Relaxed structures: F-43m CdTe(110) on F-43m ScAuSn(110)

1 cell of CdTe(110) on 1 of ScAuSn(110), with [1-10] along [1-10]; the film is strained by −1.2% and −1.2% in the plane and +1.3% along its normal. The learned potential PET-MAD placed the film on the substrate, for up to three pairs of terminations. DFT then relaxed up to 6 Å on each side of the interface, with the rest of the substrate held and the rest of the film rigid, and the same atoms of each slab alone.

The interface (10 Au, 10 Cd, 10 Sc, 10 Sn and 10 Te atoms), relaxed in r2SCAN+rVV10:
50
Lattice="4.5607 0 0 0 6.4499 0 0 0 57.6" pbc="T T F"
Sn 2.275 0.13 6.626
Au 4.56 4.958 6.906
Sc 2.279 3.28 6.957
Sc 0.002 0.005 9.122
Au 2.281 1.576 9.149
Sn 4.559 3.204 9.133
Sn 2.28 0 11.42
Sc 2.28 3.225 11.42
Au 0 4.837 11.42
Sc 0 0 13.701
Au 2.28 1.613 13.701
Sn 0 3.225 13.701
Sn 2.28 0 15.981
Sc 2.28 3.225 15.981
Au 0 4.837 15.981
Sc 0 0 18.261
Au 2.28 1.613 18.261
Sn 0 3.225 18.261
Sn 2.28 0 20.542
Sc 2.28 3.225 20.542
Au 0 4.837 20.542
Sc 0 0 22.822
Au 2.28 1.613 22.822
Sn 0 3.225 22.822
Sc 2.279 3.224 25.098
Au 4.559 4.846 25.101
Sn 2.279 6.413 25.072
Au 2.279 1.619 27.254
Sn 4.559 3.178 27.337
Sc 4.559 6.417 27.404
Te 2.272 0.035 29.63
Cd 4.548 4.495 29.749
Cd 2.264 1.519 32.033
Te 4.545 3.169 32.157
Te 2.264 0.008 34.43
Cd 4.544 4.812 34.43
Cd 2.264 1.587 36.768
Te 4.545 3.233 36.767
Te 2.264 0.008 39.105
Cd 4.544 4.812 39.106
Cd 2.264 1.587 41.444
Te 4.545 3.233 41.443
Te 2.264 0.008 43.781
Cd 4.544 4.812 43.781
Cd 2.264 1.587 46.119
Te 4.545 3.233 46.119
Te 2.263 6.396 48.4
Cd 4.544 4.73 48.546
Cd 2.264 2.057 50.183
Te 4.545 3.388 51.005

The strained slab of F-43m CdTe(110) alone (10 Cd and 10 Te atoms), relaxed in r2SCAN+rVV10:
20
Lattice="4.5607 0 0 0 6.4499 0 0 0 34.56" pbc="T T F"
Te 2.256 0.148 6.551
Cd 4.536 5.269 7.376
Cd 2.258 1.497 9.009
Te 4.537 3.158 9.157
Cd 4.543 4.801 11.435
Te 2.263 6.447 11.434
Cd 2.262 1.576 13.772
Te 4.543 3.222 13.772
Cd 4.543 4.801 16.11
Te 2.263 6.447 16.11
Cd 2.262 1.576 18.448
Te 4.543 3.222 18.447
Cd 4.543 4.801 20.786
Te 2.263 6.447 20.785
Cd 2.262 1.576 23.123
Te 4.543 3.222 23.123
Te 2.261 6.386 25.405
Cd 4.542 4.719 25.55
Cd 2.263 2.046 27.188
Te 4.543 3.377 28.009
